Relaxed structures from a DFT study of Co(CO)3(NO) adsorbed on bare Ru(0001)

They can include metastable forms and reference structures, such as a clean host or a free molecule. Learned potentials proposed many of the starting structures, and made any amorphous part.

A slab (C3CoNO4Ru64), relaxed in r2SCAN+rVV10 with the first 32 atoms held:
73
Lattice="10.788 0 0 -5.394 9.3427 0 0 0 27" pbc="T T F"
Ru 0 1.557 5
Ru 2.697 1.557 5
Ru 5.394 1.557 5
Ru 8.091 1.557 5
Ru -1.349 3.893 5
Ru 1.349 3.893 5
Ru 4.045 3.893 5
Ru 6.743 3.893 5
Ru -2.697 6.229 5
Ru 0 6.229 5
Ru 2.697 6.229 5
Ru 5.394 6.229 5
Ru -4.045 8.564 5
Ru -1.349 8.564 5
Ru 1.349 8.564 5
Ru 4.045 8.564 5
Ru 1.349 0.779 7.126
Ru 4.045 0.779 7.126
Ru 6.743 0.779 7.126
Ru 9.44 0.779 7.126
Ru 0 3.114 7.126
Ru 2.697 3.114 7.126
Ru 5.394 3.114 7.126
Ru 8.091 3.114 7.126
Ru -1.349 5.45 7.126
Ru 1.349 5.45 7.126
Ru 4.045 5.45 7.126
Ru 6.743 5.45 7.126
Ru -2.697 7.786 7.126
Ru 0 7.786 7.126
Ru 2.697 7.786 7.126
Ru 5.394 7.786 7.126
Ru 0 1.561 9.249
Ru 2.691 1.562 9.223
Ru 5.41 1.566 9.219
Ru 1.35 3.889 9.248
Ru -2.696 6.219 9.241
Ru 0 6.213 9.235
Ru 2.699 6.226 9.245
Ru -1.339 8.555 9.232
Ru 1.375 8.567 9.226
Ru 4.059 8.559 9.25
Ru 8.085 1.55 9.255
Ru -1.339 3.884 9.262
Ru 4.067 3.882 9.258
Ru 6.745 3.892 9.253
Ru 5.409 6.226 9.251
Ru -4.032 8.55 9.254
Ru 1.32 0.8 11.314
Ru 4.026 0.769 11.296
Ru 9.393 0.774 11.286
Ru 0 3.102 11.287
Ru 8.111 3.115 11.288
Ru 2.686 3.151 11.278
Ru -1.349 5.415 11.329
Ru 1.383 5.428 11.276
Ru 4.046 5.455 11.289
Ru 6.718 5.454 11.297
Ru 0.045 7.727 11.333
Ru 2.722 7.779 11.289
Ru 5.376 7.756 11.291
Ru 6.745 0.72 11.379
Ru 5.41 3.156 11.376
Ru -2.712 7.796 11.404
N 5.344 1.02 12.819
C -2.869 9.149 13.006
C -0.747 6.998 13.066
O 5.296 2.259 13.269
Co -1.099 8.806 13.373
O 1.587 0.408 13.506
O -0.921 5.892 13.536
C -1.175 8.841 15.122
O -1.248 8.864 16.26

A slab (C3CoNO4Ru64), relaxed in r2SCAN+rVV10 with the first 32 atoms held:
73
Lattice="10.788 0 0 -5.394 9.3427 0 0 0 27" pbc="T T F"
Ru 0 1.557 5
Ru 2.697 1.557 5
Ru 5.394 1.557 5
Ru 8.091 1.557 5
Ru -1.349 3.893 5
Ru 1.349 3.893 5
Ru 4.045 3.893 5
Ru 6.743 3.893 5
Ru -2.697 6.229 5
Ru 0 6.229 5
Ru 2.697 6.229 5
Ru 5.394 6.229 5
Ru -4.045 8.564 5
Ru -1.349 8.564 5
Ru 1.349 8.564 5
Ru 4.045 8.564 5
Ru 1.349 0.779 7.126
Ru 4.045 0.779 7.126
Ru 6.743 0.779 7.126
Ru 9.44 0.779 7.126
Ru 0 3.114 7.126
Ru 2.697 3.114 7.126
Ru 5.394 3.114 7.126
Ru 8.091 3.114 7.126
Ru -1.349 5.45 7.126
Ru 1.349 5.45 7.126
Ru 4.045 5.45 7.126
Ru 6.743 5.45 7.126
Ru -2.697 7.786 7.126
Ru 0 7.786 7.126
Ru 2.697 7.786 7.126
Ru 5.394 7.786 7.126
Ru 0.004 1.548 9.242
Ru 8.101 1.549 9.238
Ru -1.34 3.884 9.239
Ru -2.693 6.226 9.239
Ru 0.012 6.226 9.239
Ru 2.707 6.23 9.242
Ru 5.401 6.232 9.246
Ru -4.045 8.557 9.247
Ru 1.361 8.56 9.238
Ru 4.056 8.559 9.207
Ru 2.709 1.555 9.255
Ru 5.4 1.554 9.253
Ru 1.353 3.891 9.264
Ru 4.053 3.884 9.255
Ru 6.756 3.891 9.263
Ru -1.34 8.554 9.263
Ru 1.389 0.797 11.287
Ru 4.05 0.772 11.292
Ru 6.721 0.791 11.291
Ru 0.022 3.131 11.293
Ru 2.701 3.112 11.293
Ru 5.402 3.114 11.292
Ru 8.081 3.128 11.287
Ru -1.347 5.449 11.289
Ru 1.345 5.423 11.292
Ru 4.05 5.406 11.287
Ru 6.759 5.424 11.289
Ru -2.666 7.784 11.289
Ru -0.018 7.788 11.288
Ru 9.436 0.836 11.397
Ru 2.645 7.759 11.404
Ru 5.452 7.751 11.418
C 9.615 1.232 13.314
C 2.372 7.421 13.314
N 5.575 7.694 13.372
Co 4.039 8.575 13.409
O -1.008 2.044 14.146
O 1.752 6.892 14.158
O 6.346 7.259 14.168
C 3.824 8.694 15.154
O 3.681 8.777 16.281

A slab (C3CoNO4Ru64), relaxed in r2SCAN+rVV10 with the first 32 atoms held:
73
Lattice="10.788 0 0 -5.394 9.3427 0 0 0 27" pbc="T T F"
Ru 0 1.557 5
Ru 2.697 1.557 5
Ru 5.394 1.557 5
Ru 8.091 1.557 5
Ru -1.349 3.893 5
Ru 1.349 3.893 5
Ru 4.045 3.893 5
Ru 6.743 3.893 5
Ru -2.697 6.229 5
Ru 0 6.229 5
Ru 2.697 6.229 5
Ru 5.394 6.229 5
Ru -4.045 8.564 5
Ru -1.349 8.564 5
Ru 1.349 8.564 5
Ru 4.045 8.564 5
Ru 1.349 0.779 7.126
Ru 4.045 0.779 7.126
Ru 6.743 0.779 7.126
Ru 9.44 0.779 7.126
Ru 0 3.114 7.126
Ru 2.697 3.114 7.126
Ru 5.394 3.114 7.126
Ru 8.091 3.114 7.126
Ru -1.349 5.45 7.126
Ru 1.349 5.45 7.126
Ru 4.045 5.45 7.126
Ru 6.743 5.45 7.126
Ru -2.697 7.786 7.126
Ru 0 7.786 7.126
Ru 2.697 7.786 7.126
Ru 5.394 7.786 7.126
Ru 5.396 1.553 9.214
Ru 8.089 1.55 9.248
Ru 4.043 3.899 9.216
Ru 6.767 3.888 9.216
Ru 5.394 6.226 9.246
Ru -1.333 8.543 9.227
Ru -4.036 8.558 9.242
Ru 1.35 8.572 9.244
Ru 4.047 8.565 9.239
Ru 0.005 1.55 9.267
Ru 2.7 1.552 9.255
Ru -1.333 3.889 9.256
Ru 1.366 3.882 9.252
Ru -2.691 6.226 9.256
Ru 0.003 6.218 9.259
Ru 2.708 6.225 9.26
Ru 4.002 0.687 11.332
Ru 1.313 0.777 11.297
Ru 9.456 0.778 11.296
Ru 0.023 3.111 11.297
Ru 5.427 3.113 11.272
Ru 8.102 3.128 11.291
Ru -1.351 5.434 11.295
Ru 1.326 5.467 11.292
Ru 4.049 5.492 11.349
Ru 6.763 5.454 11.28
Ru -2.703 7.747 11.289
Ru 0.02 7.743 11.291
Ru 2.7 7.778 11.289
Ru 5.396 7.793 11.285
Ru 2.688 3.072 11.387
Ru 6.754 0.781 11.539
N 4.146 3.468 12.8
C 7.199 0.542 13.344
O 4.12 4.685 13.286
C 3.696 0.494 13.375
Co 4.9 1.896 13.37
O -2.357 9.174 14.088
O 7.591 0.323 14.409
C 5.162 2.105 15.091
O 5.334 2.243 16.211

A slab (C3CoNO4Ru64), relaxed in rev-vdW-DF2 with the first 32 atoms held:
73
Lattice="10.8452 0 0 -5.4226 9.3922 0 0 0 27.1431" pbc="T T F"
Ru 0 1.565 5.026
Ru 2.711 1.565 5.026
Ru 5.423 1.565 5.026
Ru 8.134 1.565 5.026
Ru -1.356 3.914 5.026
Ru 1.356 3.914 5.026
Ru 4.066 3.914 5.026
Ru 6.779 3.914 5.026
Ru -2.711 6.262 5.026
Ru 0 6.262 5.026
Ru 2.711 6.262 5.026
Ru 5.423 6.262 5.026
Ru -4.066 8.609 5.026
Ru -1.356 8.609 5.026
Ru 1.356 8.609 5.026
Ru 4.066 8.609 5.026
Ru 1.356 0.783 7.164
Ru 4.066 0.783 7.164
Ru 6.779 0.783 7.164
Ru 9.49 0.783 7.164
Ru 0 3.131 7.164
Ru 2.711 3.131 7.164
Ru 5.423 3.131 7.164
Ru 8.134 3.131 7.164
Ru -1.356 5.479 7.164
Ru 1.356 5.479 7.164
Ru 4.066 5.479 7.164
Ru 6.779 5.479 7.164
Ru -2.711 7.827 7.164
Ru 0 7.827 7.164
Ru 2.711 7.827 7.164
Ru 5.423 7.827 7.164
Ru -0.002 1.569 9.297
Ru 2.704 1.571 9.273
Ru 5.436 1.573 9.268
Ru 8.127 1.559 9.301
Ru -1.349 3.905 9.31
Ru 1.358 3.909 9.294
Ru 4.085 3.903 9.305
Ru 6.78 3.913 9.301
Ru 0 6.247 9.284
Ru -2.711 6.253 9.29
Ru 2.713 6.259 9.292
Ru 5.438 6.26 9.296
Ru -4.055 8.595 9.302
Ru -1.347 8.601 9.281
Ru 1.38 8.612 9.275
Ru 4.08 8.604 9.296
Ru 9.444 0.779 11.346
Ru 0 3.119 11.347
Ru 2.698 3.168 11.34
Ru 1.391 5.456 11.336
Ru 4.066 5.485 11.349
Ru 2.736 7.819 11.349
Ru 6.781 0.724 11.435
Ru 1.324 0.805 11.374
Ru 4.046 0.776 11.357
Ru 8.154 3.131 11.35
Ru 5.438 3.172 11.431
Ru -1.359 5.443 11.388
Ru 6.754 5.484 11.358
Ru 0.044 7.767 11.395
Ru 5.402 7.797 11.352
Ru -2.727 7.838 11.463
N 5.375 1.025 12.883
C -0.759 7.036 13.13
C -2.891 9.197 13.067
O 5.337 2.271 13.339
Co -1.107 8.855 13.448
O 1.593 0.407 13.583
O -0.939 5.929 13.613
C -1.169 8.896 15.209
O -1.223 8.931 16.357

A slab (C3CoNO4Ru64), relaxed in vdW-DF2 with the first 32 atoms held:
73
Lattice="11.1785 0 0 -5.5893 9.6809 0 0 0 27.9774" pbc="T T F"
Ru 0 1.613 5.181
Ru 2.795 1.613 5.181
Ru 5.589 1.613 5.181
Ru 8.384 1.613 5.181
Ru -1.398 4.034 5.181
Ru 1.398 4.034 5.181
Ru 4.191 4.034 5.181
Ru 6.987 4.034 5.181
Ru -2.795 6.455 5.181
Ru 0 6.455 5.181
Ru 2.795 6.455 5.181
Ru 5.589 6.455 5.181
Ru -4.191 8.874 5.181
Ru -1.398 8.874 5.181
Ru 1.398 8.874 5.181
Ru 4.191 8.874 5.181
Ru 1.398 0.807 7.384
Ru 4.191 0.807 7.384
Ru 6.987 0.807 7.384
Ru 9.782 0.807 7.384
Ru 0 3.227 7.384
Ru 2.795 3.227 7.384
Ru 5.589 3.227 7.384
Ru 8.384 3.227 7.384
Ru -1.398 5.647 7.384
Ru 1.398 5.647 7.384
Ru 4.191 5.647 7.384
Ru 6.987 5.647 7.384
Ru -2.795 8.068 7.384
Ru 0 8.068 7.384
Ru 2.795 8.068 7.384
Ru 5.589 8.068 7.384
Ru 5.605 1.626 9.544
Ru -0.001 1.617 9.589
Ru 2.78 1.618 9.557
Ru 8.376 1.602 9.59
Ru -1.385 4.025 9.591
Ru 1.405 4.028 9.585
Ru 4.211 4.028 9.583
Ru 6.987 4.034 9.589
Ru -0.004 6.442 9.573
Ru -2.787 6.457 9.562
Ru 2.799 6.455 9.572
Ru 5.601 6.454 9.575
Ru -4.169 8.857 9.597
Ru -1.386 8.864 9.56
Ru 1.406 8.867 9.586
Ru 4.204 8.872 9.586
Ru 1.361 0.826 11.714
Ru 4.191 0.81 11.673
Ru 9.742 0.803 11.695
Ru 0.004 3.231 11.7
Ru 8.424 3.248 11.695
Ru 2.787 3.258 11.685
Ru -1.429 5.612 11.686
Ru 1.424 5.609 11.681
Ru 4.189 5.648 11.694
Ru 6.992 5.668 11.7
Ru 5.567 8.034 11.697
Ru 2.839 8.075 11.698
Ru 7.014 0.738 11.795
Ru 5.602 3.312 11.768
Ru 0.057 7.958 11.819
Ru -2.776 8.072 11.84
N 5.535 1.12 13.242
C -2.948 9.255 13.577
O 5.544 2.374 13.716
C 0.043 7.568 13.867
Co -1.038 9.262 13.916
O 1.712 0.165 14.089
O 0.428 6.819 14.691
C -1.086 9.493 15.71
O -1.12 9.673 16.845
